Relaxed structures from a DFT study of Cl on O's site in amorphous InGaZnO4 of low density (5.53 g/cm³)

They can include metastable forms and reference structures, such as a clean host or a free molecule. Learned potentials proposed many of the starting structures, and made any amorphous part.

A periodic cell (24 Ga, 24 In, 96 O and 24 Zn atoms), relaxed in r2SCAN:
168
Lattice="13.2654 0 0 0 13.2654 0 0 0 13.2654" pbc="T T T"
In 7.447 1.905 0.155
Ga 2.815 1.72 0.291
O 11.377 3.157 0.294
Zn 10.462 9.631 0.612
Zn 13.087 2.235 0.679
O 5.822 3.821 0.731
O 6.734 8.696 0.798
O 3.663 8.532 0.969
O 8.768 10.793 0.995
O 6.211 0.45 1.074
O 4.144 11.919 1.206
O 1.929 0.425 1.333
O 7.942 5.748 1.267
Zn 9.968 5.976 1.284
In 5.085 9.976 1.333
In 10.042 12.546 1.265
Ga 2.29 11.857 1.368
O 3.358 2.728 1.74
Zn 3.908 4.491 1.707
O 12.149 12.578 1.711
Ga 7.577 7.468 1.83
O 9.41 7.841 1.767
Zn 10.222 3.047 1.891
Ga 7.174 4.26 1.933
O 8.148 2.707 2.031
O 11.285 9.809 2.314
Ga 5.372 12.96 2.501
O 10.267 1.264 2.603
O 10.63 4.778 2.639
O 0.181 2.185 2.658
Zn 3.424 7.753 2.673
O 1.443 10.998 2.729
O 4.176 5.949 2.841
Zn 8.062 10.76 2.816
Zn 12.722 10.924 2.922
O 6.123 11.142 2.948
In 2.296 1.587 3.109
Ga 10.219 8.648 3.219
O 9.159 12.295 3.297
In 12.117 0.714 3.351
O 6.667 7.407 3.441
O 3.902 9.749 3.466
O 3.86 0.215 3.562
In 8.43 1.014 3.734
O 6.71 4.539 3.741
O 6.414 0.483 3.994
Ga 5.575 6.033 4.002
O 11.245 7.394 4.102
O 2.135 7.912 4.07
O 8.778 9.427 4.053
Ga 1.977 9.822 4.106
Ga 11.013 5.558 4.212
Zn 0.036 3.201 4.486
O 0.039 9.703 4.535
Ga 5.221 10.479 4.506
O 12.22 12.269 4.485
O 1.948 2.867 4.651
O 8.991 2.698 4.942
Zn 10.239 11.82 4.886
Ga 8.063 4.274 5.002
Zn 7.489 8.35 4.951
Ga 4.907 0.288 5.097
O 11.968 1.913 5.148
O 12.475 4.856 5.135
O 9.375 5.602 5.103
O 4.775 6.187 5.629
In 2.811 6.951 5.732
In 12.109 8.445 5.684
O 5.916 9.287 5.687
O 2.077 10.795 5.734
O 9.459 0.173 5.835
O 4.872 11.829 5.758
O 10.908 10.356 5.933
Ga 10.368 1.837 5.965
In 13.214 11.254 6.024
O 4.395 1.659 6.174
In 2.992 3.32 6.377
O 2.013 5.159 6.471
O 0.354 7.244 6.493
O 7.273 4.541 6.618
Ga 0.175 5.442 6.608
O 7.655 7.358 6.638
Ga 9.241 6.46 6.776
O 10.597 7.692 7.073
In 3.594 10.686 7.126
Zn 5.806 5.67 7.213
O 2.999 8.356 7.272
O 7.218 1.801 7.419
Zn 8.52 0.313 7.529
Ga 5.488 2.239 7.519
O 1.541 2.325 7.477
O 12.907 9.745 7.593
O 4.696 3.955 7.686
In 6.41 8.759 7.68
In 10.059 9.616 7.653
O 10.025 2.12 7.768
Zn 1.061 8.507 7.797
O 12.998 12.367 7.832
O 9.745 5.097 7.896
In 8.396 3.468 8.038
O 8.085 9.957 7.981
O 2.77 12.236 8.242
In 1.188 0.45 8.326
O 12.941 4.78 8.274
O 4.844 9.855 8.617
O 5.543 7.011 8.697
Ga 0.641 3.298 8.794
Ga 12.643 10.935 9.018
O 7.855 12.839 9.123
O 5 1.777 9.261
In 3.521 7.763 9.285
O 10.829 10.622 9.304
O 12.984 1.766 9.352
Zn 11.086 2.003 9.442
In 11.069 5.385 9.421
Zn 5.382 3.863 9.626
O 1.5 8.545 9.624
Zn 7.97 10.948 9.568
O 7.298 4.005 9.699
Zn 6.294 0.46 9.765
Ga 3.169 12.303 10.042
O 1.898 3.225 10.122
O 2.081 0.497 10.286
O 11.719 7.18 10.313
Zn 3.511 1.98 10.536
O 4.988 12.357 10.462
O 11.182 3.718 10.623
O 9.204 6.101 10.64
Zn 6.332 7.368 10.615
O 7.061 9.226 10.635
O 9.97 1.104 10.67
O 2.614 6.367 10.692
O 0.022 11.034 10.725
In 5.122 10.201 10.754
In 0.502 7.159 10.862
O 3.021 10.692 10.901
O 4.551 8.202 11.121
Zn 0.688 1.698 11.175
O 4.362 3.825 11.228
Ga 8.071 4.767 11.229
Zn 10.504 10.606 11.171
O 8.656 11.439 11.317
Ga 8.714 0.026 11.385
O 6.958 0.719 11.648
Ga 10.323 7.216 11.621
Ga 1.414 10.145 11.585
In 2.235 4.527 11.715
O 6.542 5.795 11.715
O 0.34 5.364 11.878
Zn 10.287 2.361 12.129
O 9.794 8.903 12.135
O 3.919 1.103 12.284
O 1.28 8.47 12.336
O 12.745 0.987 12.449
O 8.512 3.431 12.393
Zn 11.93 4.626 12.387
Ga 5.246 4.792 12.53
In 3.175 7.516 12.54
In 7.787 9.883 12.603
In 5.313 12.868 12.626
O 5.832 10.825 12.694
O 1.498 2.788 12.819
O 11.102 11.278 12.843
In 12.859 12.306 12.925
O 10.956 6.202 12.978
O 1.379 11.306 13.106
O 9.182 0.615 13.177
O 3.618 5.505 13.215

A periodic cell (1 Cl, 24 Ga, 24 In, 95 O and 24 Zn atoms, charge +1), relaxed in r2SCAN:
168
Lattice="13.2654 0 0 0 13.2654 0 0 0 13.2654" pbc="T T T"
In 7.528 1.842 0.166
O 11.394 3.195 0.284
Ga 2.814 1.699 0.373
Zn 10.471 9.601 0.623
Zn 13.066 2.24 0.741
O 5.714 3.99 0.821
O 6.74 8.669 0.785
O 8.777 10.775 1.008
O 6.234 0.45 1.087
O 3.651 8.677 1.06
O 8 5.745 1.236
O 4.18 11.929 1.23
Zn 10.028 5.977 1.26
In 10.044 12.526 1.267
O 1.924 0.39 1.384
In 5.172 10.015 1.383
Ga 2.332 11.836 1.404
O 3.373 2.703 1.827
Zn 3.949 4.458 1.811
Ga 7.617 7.456 1.814
O 9.449 7.838 1.757
O 12.138 12.569 1.751
Zn 10.227 3.058 1.891
Ga 7.182 4.289 1.919
O 8.137 2.728 2.012
O 11.334 9.778 2.304
Ga 5.393 12.982 2.523
O 10.25 1.274 2.592
O 10.66 4.78 2.625
O 0.16 2.158 2.702
Zn 3.47 7.821 2.745
O 1.443 10.969 2.721
O 4.192 6.003 2.819
Zn 8.106 10.753 2.842
Zn 12.724 10.916 2.957
O 6.168 11.156 2.975
In 2.275 1.53 3.164
Ga 10.269 8.63 3.216
O 9.188 12.294 3.318
In 12.079 0.704 3.391
O 6.697 7.421 3.423
O 3.931 9.767 3.539
O 3.873 0.183 3.585
O 6.718 4.57 3.732
In 8.437 0.998 3.755
O 6.421 0.495 4.01
Ga 5.588 6.066 4.004
O 11.27 7.374 4.118
O 2.114 7.949 4.069
O 8.845 9.428 4.057
Ga 1.982 9.856 4.136
Ga 11.031 5.54 4.209
Zn 0.019 3.171 4.515
Ga 5.278 10.491 4.536
O 12.201 12.253 4.508
O 0.048 9.701 4.572
O 1.895 2.724 4.745
Zn 7.557 8.337 4.928
Zn 10.233 11.8 4.936
O 8.966 2.685 4.956
Ga 8.062 4.276 4.997
Ga 4.917 0.28 5.117
O 12.468 4.828 5.146
O 9.397 5.578 5.102
O 11.938 1.897 5.186
O 4.776 6.237 5.628
In 2.781 6.96 5.712
In 12.139 8.42 5.698
O 6.011 9.3 5.68
O 2.065 10.932 5.691
O 4.927 11.828 5.797
O 9.444 0.157 5.877
Ga 10.338 1.833 5.992
O 10.934 10.337 5.976
In 13.204 11.252 6.048
O 4.382 1.628 6.2
O 2.002 5.123 6.295
In 3.001 3.309 6.389
O 0.384 7.209 6.511
O 7.273 4.559 6.609
Ga 0.192 5.402 6.605
O 7.751 7.403 6.625
Ga 9.283 6.439 6.77
O 10.659 7.647 7.109
In 3.577 10.718 7.08
Zn 5.79 5.659 7.21
O 2.956 8.499 7.154
O 7.187 1.768 7.49
Zn 8.546 0.334 7.597
Ga 5.457 2.198 7.557
O 1.644 2.354 7.62
O 12.938 9.72 7.64
O 4.723 3.929 7.672
In 6.499 8.796 7.654
In 10.099 9.568 7.686
O 9.97 2.123 7.79
Zn 1.046 8.444 7.846
O 9.717 5.072 7.914
O 13.011 12.354 7.857
O 8.137 10.003 8.007
In 8.332 3.474 8.057
O 2.801 12.243 8.24
In 1.208 0.441 8.328
O 12.941 4.741 8.268
O 5.648 7.074 8.643
O 4.838 9.832 8.614
Ga 0.625 3.28 8.873
Ga 12.645 10.932 9.032
In 3.657 7.949 9.089
O 7.903 12.887 9.235
O 12.957 1.712 9.31
O 4.936 1.763 9.304
O 10.833 10.622 9.325
Zn 11.082 1.998 9.418
In 11.065 5.36 9.403
Cl 2.784 5.625 9.401
Zn 8.024 10.965 9.591
Zn 5.269 3.856 9.654
O 7.207 4.002 9.712
O 1.587 8.364 9.653
Zn 6.272 0.475 9.797
Ga 3.184 12.265 10.037
O 2.043 0.403 10.324
O 1.748 3.068 10.331
O 11.647 7.199 10.285
O 4.992 12.327 10.484
Zn 3.456 1.899 10.592
O 11.311 3.73 10.634
Zn 6.325 7.329 10.575
O 9.973 1.146 10.67
O 9.192 6.04 10.663
O 7.022 9.184 10.66
O 0.014 10.938 10.744
In 5.127 10.162 10.787
In 0.36 7.256 10.879
O 3.029 10.623 10.858
O 4.443 8.086 11.08
Zn 0.613 1.6 11.184
Ga 8.019 4.731 11.235
Zn 10.538 10.594 11.197
Ga 8.712 0.022 11.31
O 4.313 3.774 11.326
O 8.681 11.419 11.339
Ga 10.271 7.19 11.627
Ga 1.437 10.172 11.624
O 6.957 0.705 11.668
O 6.514 5.796 11.72
O 0.453 5.466 11.843
In 2.209 4.408 11.854
Zn 10.331 2.343 12.148
O 9.778 8.883 12.137
O 3.877 1.064 12.339
O 1.312 8.454 12.331
O 8.504 3.41 12.394
Zn 11.99 4.646 12.354
O 12.727 0.968 12.508
Ga 5.201 4.844 12.545
In 7.802 9.869 12.608
In 5.319 12.863 12.647
In 3.202 7.651 12.68
O 5.838 10.811 12.704
O 11.138 11.241 12.87
O 1.476 2.802 13.005
O 11.043 6.233 12.96
In 12.877 12.293 13.017
O 9.228 0.58 13.14
O 3.531 5.623 13.1
O 1.421 11.314 13.118

A periodic cell (1 Cl, 24 Ga, 24 In, 95 O and 24 Zn atoms, charge +1), relaxed in HSE06:
168
Lattice="13.2654 0 0 0 13.2654 0 0 0 13.2654" pbc="T T T"
In 7.539 1.822 0.179
O 11.391 3.195 0.283
Ga 2.812 1.7 0.385
Zn 10.478 9.609 0.616
Zn 13.071 2.252 0.741
O 5.694 4.048 0.832
O 6.761 8.702 0.794
O 3.682 8.656 1.043
O 8.786 10.782 1.001
O 6.205 0.466 1.083
O 8.002 5.762 1.224
O 4.174 11.916 1.235
Zn 10.035 5.987 1.271
In 10.032 12.524 1.288
O 1.938 0.39 1.405
In 5.169 10.017 1.369
Ga 2.33 11.837 1.415
O 3.372 2.699 1.838
Zn 3.95 4.454 1.826
Ga 7.623 7.468 1.806
O 9.452 7.84 1.762
O 12.106 12.571 1.77
Zn 10.221 3.055 1.898
Ga 7.184 4.307 1.902
O 8.134 2.752 1.981
O 11.354 9.756 2.294
Ga 5.394 12.978 2.523
O 10.231 1.276 2.629
O 10.664 4.785 2.633
O 0.156 2.13 2.714
Zn 3.453 7.816 2.732
O 1.444 10.957 2.723
O 4.175 5.998 2.841
Zn 8.105 10.746 2.837
Zn 12.724 10.905 2.971
O 6.16 11.152 2.965
In 2.283 1.533 3.169
Ga 10.282 8.627 3.211
O 9.188 12.286 3.326
In 12.063 0.702 3.406
O 6.701 7.417 3.409
O 3.927 9.758 3.535
O 3.886 0.195 3.583
O 6.737 4.588 3.721
In 8.445 0.969 3.808
O 6.43 0.481 4.015
Ga 5.592 6.07 3.994
O 8.857 9.423 4.042
O 11.27 7.38 4.134
O 2.118 7.946 4.077
Ga 1.981 9.847 4.138
Ga 11.049 5.544 4.212
Zn 0.021 3.156 4.513
Ga 5.269 10.488 4.524
O 12.21 12.255 4.518
O 0.046 9.698 4.585
O 1.902 2.707 4.753
Zn 7.56 8.339 4.913
Zn 10.245 11.8 4.949
O 8.955 2.686 4.96
Ga 8.07 4.286 4.99
Ga 4.918 0.275 5.116
O 12.484 4.822 5.141
O 9.425 5.561 5.12
O 11.927 1.893 5.192
O 4.782 6.253 5.616
In 2.79 6.949 5.704
In 12.137 8.424 5.711
O 6.027 9.319 5.668
O 2.069 10.918 5.693
O 4.91 11.82 5.784
O 9.436 0.173 5.867
Ga 10.33 1.849 5.996
O 10.933 10.335 5.993
In 13.219 11.247 6.045
O 4.384 1.615 6.203
O 2.011 5.12 6.294
In 2.994 3.297 6.394
O 0.365 7.197 6.507
O 7.29 4.585 6.6
Ga 0.2 5.395 6.603
O 7.771 7.422 6.617
Ga 9.288 6.444 6.772
O 10.653 7.663 7.11
O 2.966 8.479 7.145
In 3.574 10.718 7.078
Zn 5.782 5.656 7.196
O 7.185 1.803 7.472
Zn 8.517 0.358 7.585
Ga 5.451 2.195 7.557
O 1.647 2.342 7.626
O 4.719 3.919 7.649
In 6.494 8.8 7.631
O 12.971 9.724 7.622
In 10.079 9.567 7.682
O 9.96 2.143 7.789
Zn 1.054 8.424 7.832
O 13.031 12.346 7.848
O 9.71 5.093 7.939
In 8.325 3.498 8.047
O 8.129 9.979 8.027
O 2.799 12.235 8.234
In 1.212 0.435 8.322
O 12.945 4.726 8.264
O 5.656 7.093 8.628
O 4.829 9.83 8.604
Ga 0.625 3.268 8.873
Ga 12.649 10.918 9.012
In 3.663 7.937 9.074
O 7.882 12.888 9.21
O 12.955 1.702 9.302
O 4.946 1.768 9.306
O 10.845 10.598 9.309
Zn 11.075 1.971 9.415
In 11.065 5.35 9.413
Cl 2.857 5.599 9.411
O 1.598 8.286 9.631
Zn 8.006 10.983 9.585
Zn 5.259 3.856 9.657
O 7.2 4.012 9.695
Zn 6.272 0.473 9.82
Ga 3.184 12.259 10.025
O 2.054 0.405 10.298
O 1.734 3.068 10.338
O 11.653 7.171 10.299
O 4.982 12.322 10.489
Zn 3.461 1.897 10.605
O 11.307 3.733 10.641
Zn 6.313 7.35 10.568
O 9.968 1.147 10.691
O 9.197 6.027 10.685
O 7.004 9.209 10.68
O 0.017 10.907 10.718
In 5.112 10.165 10.787
In 0.357 7.26 10.885
O 3.017 10.632 10.865
O 4.429 8.103 11.066
Zn 0.617 1.577 11.167
Ga 7.995 4.737 11.224
Zn 10.546 10.583 11.188
Ga 8.727 0.017 11.349
O 4.31 3.758 11.343
O 8.696 11.422 11.33
Ga 10.271 7.186 11.633
Ga 1.427 10.194 11.64
O 6.965 0.683 11.687
O 6.49 5.797 11.697
O 0.47 5.478 11.842
In 2.207 4.405 11.852
Zn 10.294 2.432 12.108
O 9.775 8.88 12.131
O 3.859 1.042 12.35
O 1.317 8.465 12.313
O 8.461 3.4 12.372
Zn 12.007 4.665 12.374
O 12.784 0.953 12.528
Ga 5.181 4.859 12.541
In 7.802 9.89 12.604
In 3.197 7.664 12.661
O 5.831 10.822 12.701
In 5.311 12.864 12.652
O 11.15 11.241 12.862
O 1.495 2.822 13.025
O 11.05 6.245 12.968
O 3.516 5.647 13.064
O 1.398 11.321 13.135
In 12.861 12.299 13.061
O 9.216 0.559 13.169

A periodic cell (24 Ga, 24 In, 96 O and 24 Zn atoms), relaxed in HSE06:
168
Lattice="13.2654 0 0 0 13.2654 0 0 0 13.2654" pbc="T T T"
In 7.464 1.882 0.168
Ga 2.812 1.72 0.3
O 11.376 3.158 0.288
Zn 10.464 9.633 0.605
Zn 13.086 2.234 0.679
O 5.797 3.873 0.75
O 6.747 8.725 0.805
O 3.687 8.518 0.957
O 8.774 10.8 0.984
O 6.185 0.466 1.064
O 4.141 11.908 1.211
O 1.945 0.421 1.35
O 7.945 5.761 1.258
Zn 9.973 5.99 1.294
In 5.083 9.979 1.322
In 10.045 12.534 1.288
Ga 2.291 11.856 1.38
O 3.339 2.737 1.743
Zn 3.914 4.498 1.699
O 12.132 12.575 1.728
Ga 7.58 7.478 1.82
O 9.409 7.848 1.771
Zn 10.229 3.046 1.897
Ga 7.179 4.272 1.919
O 8.148 2.72 2.01
O 11.297 9.796 2.308
Ga 5.376 12.96 2.496
O 10.264 1.269 2.63
O 10.633 4.785 2.645
O 0.177 2.156 2.668
Zn 3.419 7.747 2.664
O 1.449 10.987 2.736
Zn 8.064 10.761 2.81
O 4.167 5.946 2.856
Zn 12.728 10.91 2.938
O 6.119 11.148 2.938
In 2.302 1.593 3.108
Ga 10.226 8.649 3.214
O 9.166 12.294 3.299
In 12.107 0.706 3.368
O 6.67 7.402 3.425
O 3.905 9.749 3.461
O 3.878 0.239 3.553
O 6.731 4.554 3.731
In 8.442 1.004 3.755
O 6.43 0.482 3.987
Ga 5.581 6.032 3.991
O 8.784 9.426 4.04
O 11.241 7.4 4.113
O 2.152 7.913 4.085
Ga 1.987 9.816 4.115
Ga 11.027 5.563 4.215
Zn 0.033 3.183 4.486
Ga 5.218 10.488 4.494
O 12.233 12.266 4.499
O 0.048 9.701 4.554
O 1.943 2.827 4.669
O 8.982 2.697 4.942
Zn 7.488 8.353 4.935
Zn 10.25 11.821 4.898
Ga 8.072 4.28 4.999
Ga 4.918 0.303 5.085
O 12.486 4.849 5.126
O 9.4 5.585 5.122
O 11.956 1.904 5.155
O 4.787 6.197 5.616
In 2.829 6.938 5.728
In 12.106 8.448 5.69
O 5.933 9.315 5.674
O 2.092 10.777 5.747
O 4.867 11.843 5.737
O 9.451 0.184 5.823
O 10.906 10.35 5.946
Ga 10.359 1.847 5.971
In 13.231 11.248 6.027
O 4.404 1.663 6.17
In 2.983 3.308 6.38
O 2.016 5.151 6.442
O 0.33 7.232 6.489
O 7.286 4.554 6.612
Ga 0.18 5.435 6.6
O 7.657 7.364 6.624
Ga 9.241 6.469 6.777
O 10.59 7.705 7.067
In 3.613 10.722 7.127
Zn 5.804 5.671 7.202
O 3.013 8.317 7.277
O 7.212 1.834 7.408
Zn 8.452 0.309 7.48
Ga 5.48 2.242 7.523
O 1.555 2.32 7.498
O 12.934 9.75 7.58
O 4.688 3.951 7.682
In 6.4 8.763 7.655
In 10.057 9.614 7.656
O 10.023 2.156 7.763
Zn 1.073 8.491 7.773
O 13.027 12.356 7.83
O 9.727 5.125 7.926
In 8.392 3.486 8.032
O 8.095 9.901 8.009
O 2.781 12.256 8.238
In 1.19 0.451 8.329
O 12.94 4.764 8.261
O 4.86 9.889 8.591
O 5.539 7.032 8.686
Ga 0.633 3.289 8.8
Ga 12.655 10.922 9.008
O 7.782 12.8 9.041
O 5.008 1.782 9.267
O 12.98 1.756 9.346
In 3.504 7.732 9.281
O 10.848 10.602 9.294
Zn 11.076 1.979 9.438
In 11.066 5.375 9.428
Zn 5.381 3.851 9.633
O 1.494 8.485 9.602
Zn 7.943 10.951 9.558
O 7.296 4.01 9.689
Zn 6.294 0.45 9.784
Ga 3.165 12.306 10.037
O 1.877 3.227 10.137
O 2.084 0.499 10.275
O 11.726 7.147 10.327
Zn 3.51 1.981 10.547
O 4.972 12.356 10.477
O 11.193 3.718 10.625
Zn 6.312 7.385 10.603
O 9.949 1.109 10.686
O 9.212 6.084 10.667
O 2.623 6.355 10.702
O 7.036 9.248 10.659
In 5.102 10.205 10.746
O 0.026 11.011 10.714
In 0.507 7.155 10.87
O 3.004 10.696 10.888
O 4.525 8.214 11.098
Zn 0.691 1.688 11.175
O 4.356 3.824 11.235
Ga 8.048 4.773 11.223
Zn 10.508 10.594 11.165
O 8.667 11.444 11.3
Ga 8.739 0.017 11.445
Ga 10.326 7.212 11.626
Ga 1.41 10.159 11.602
O 6.975 0.693 11.664
In 2.231 4.525 11.72
O 6.52 5.799 11.698
O 0.358 5.381 11.903
Zn 10.264 2.433 12.092
O 9.79 8.899 12.126
O 3.908 1.091 12.294
O 1.294 8.473 12.322
O 8.47 3.423 12.381
Zn 11.946 4.651 12.412
O 12.779 0.964 12.465
Ga 5.231 4.804 12.528
In 3.174 7.518 12.531
In 7.782 9.905 12.599
In 5.307 12.868 12.626
O 5.82 10.833 12.688
O 1.504 2.789 12.823
O 11.108 11.279 12.839
O 10.966 6.221 12.991
In 12.85 12.302 12.959
O 1.366 11.307 13.123
O 9.178 0.594 13.216
O 3.607 5.516 13.206

A periodic cell (1 Cl, 24 Ga, 24 In, 95 O and 24 Zn atoms, charge -1), relaxed in r2SCAN:
168
Lattice="13.2654 0 0 0 13.2654 0 0 0 13.2654" pbc="T T T"
O 3.786 5.421 0.143
In 7.415 1.931 0.175
O 11.371 3.178 0.288
Ga 2.858 1.818 0.432
Zn 10.492 9.667 0.583
O 5.974 3.64 0.676
Zn 13.118 2.358 0.756
O 6.737 8.697 0.85
O 3.62 8.537 0.958
O 8.792 10.799 1.004
O 6.258 0.399 1.107
Zn 9.972 5.96 1.242
O 4.148 11.921 1.222
O 7.933 5.717 1.294
In 10.027 12.576 1.282
O 1.948 0.464 1.398
In 5.06 9.957 1.371
Ga 2.3 11.9 1.382
O 12.137 12.575 1.726
Zn 3.864 4.477 1.847
Ga 7.584 7.444 1.849
O 9.417 7.808 1.768
Zn 10.226 3.044 1.895
O 3.496 2.672 1.962
Ga 7.178 4.225 1.975
O 8.18 2.69 2.088
O 11.351 9.755 2.263
Ga 5.401 12.943 2.535
O 10.285 1.264 2.615
O 10.656 4.787 2.607
O 0.179 2.199 2.725
Zn 3.4 7.744 2.66
O 1.438 10.99 2.697
Zn 8.083 10.759 2.821
Zn 12.721 10.918 2.927
O 4.134 5.951 2.981
O 6.148 11.131 2.965
In 2.305 1.502 3.213
Ga 10.271 8.625 3.184
O 9.168 12.301 3.32
In 12.123 0.709 3.379
O 6.702 7.393 3.472
O 3.93 9.754 3.475
O 3.882 0.117 3.604
In 8.436 1.021 3.748
O 6.697 4.538 3.777
O 6.428 0.477 4.029
O 8.86 9.443 4.036
Ga 5.584 6.06 4.076
O 11.29 7.392 4.105
O 2.123 7.958 4.06
Ga 1.989 9.86 4.1
Ga 11.035 5.557 4.186
Ga 5.257 10.463 4.524
O 12.203 12.246 4.484
Zn 0.032 3.158 4.554
O 0.051 9.714 4.556
O 1.856 2.555 4.864
Zn 7.58 8.359 4.937
Zn 10.233 11.8 4.927
O 8.992 2.695 4.977
Ga 8.085 4.284 5.011
Ga 4.924 0.244 5.133
O 12.451 4.821 5.131
O 9.399 5.611 5.075
O 11.953 1.868 5.203
O 2.088 10.951 5.649
O 4.802 6.282 5.707
In 2.791 6.976 5.721
In 12.145 8.444 5.702
O 6.007 9.286 5.673
O 4.924 11.789 5.808
O 9.444 0.146 5.877
Ga 10.352 1.807 6.006
O 10.936 10.349 5.991
In 13.241 11.278 6.031
O 1.966 5.09 6.062
O 4.383 1.587 6.217
In 3.022 3.324 6.404
O 0.383 7.215 6.52
O 7.356 4.647 6.636
Ga 0.204 5.4 6.574
O 7.805 7.466 6.647
Ga 9.294 6.437 6.772
O 10.67 7.668 7.099
In 3.546 10.709 7.105
O 2.936 8.517 7.167
Zn 5.815 5.662 7.259
O 7.229 1.81 7.415
Zn 8.524 0.329 7.591
Ga 5.486 2.16 7.554
O 4.795 3.902 7.606
O 13.003 9.781 7.637
O 1.718 2.433 7.724
In 6.476 8.796 7.668
In 10.064 9.573 7.687
O 9.986 2.085 7.805
O 13.007 12.432 7.815
O 9.797 5.075 7.887
Zn 1.019 8.41 7.908
O 8.11 10.016 8.029
In 8.393 3.488 8.054
O 12.952 4.751 8.241
O 2.765 12.258 8.245
In 1.203 0.511 8.355
O 4.824 9.833 8.628
O 5.67 7.072 8.677
Ga 0.7 3.384 8.964
Cl 2.785 5.566 8.985
Ga 12.642 11.008 9.004
In 3.636 7.903 9.114
O 7.836 12.878 9.199
O 4.96 1.774 9.303
O 10.841 10.64 9.3
O 12.99 1.809 9.358
In 11.124 5.411 9.403
Zn 11.082 2.004 9.453
Zn 5.315 3.897 9.608
Zn 7.928 10.97 9.619
O 7.254 4.001 9.691
O 1.581 8.296 9.694
Zn 6.24 0.457 9.831
Ga 3.158 12.293 10.046
O 2.099 0.491 10.326
O 11.614 7.288 10.264
O 1.791 3.164 10.445
O 4.959 12.323 10.528
Zn 3.5 2.026 10.647
O 11.054 3.714 10.574
O 9.169 6.102 10.615
O 10.063 1.001 10.709
Zn 6.282 7.318 10.65
O 6.991 9.199 10.696
O 0.031 11.131 10.702
In 5.052 10.126 10.832
O 2.968 10.643 10.843
In 0.32 7.26 10.991
O 4.408 8.069 11.095
Zn 0.686 1.682 11.208
O 4.334 3.88 11.239
Ga 8.075 4.74 11.214
Zn 10.489 10.641 11.161
Ga 8.693 0.032 11.382
O 8.63 11.436 11.353
O 0.179 5.276 11.472
Ga 10.245 7.237 11.593
Ga 1.367 10.232 11.629
O 6.938 0.714 11.683
O 6.564 5.761 11.754
In 2.167 4.654 11.915
O 9.766 8.928 12.14
Zn 10.275 2.301 12.159
Zn 11.832 4.595 12.291
O 3.917 1.163 12.395
O 8.544 3.399 12.363
O 1.056 8.607 12.397
O 12.823 1.068 12.539
Ga 5.295 4.72 12.582
In 2.99 7.43 12.614
In 7.766 9.88 12.637
O 5.798 10.801 12.73
In 5.284 12.864 12.676
O 11.106 11.32 12.823
O 10.958 6.221 12.927
In 12.844 12.369 12.955
O 1.554 3 13.146
O 1.409 11.439 13.084
O 9.17 0.639 13.187
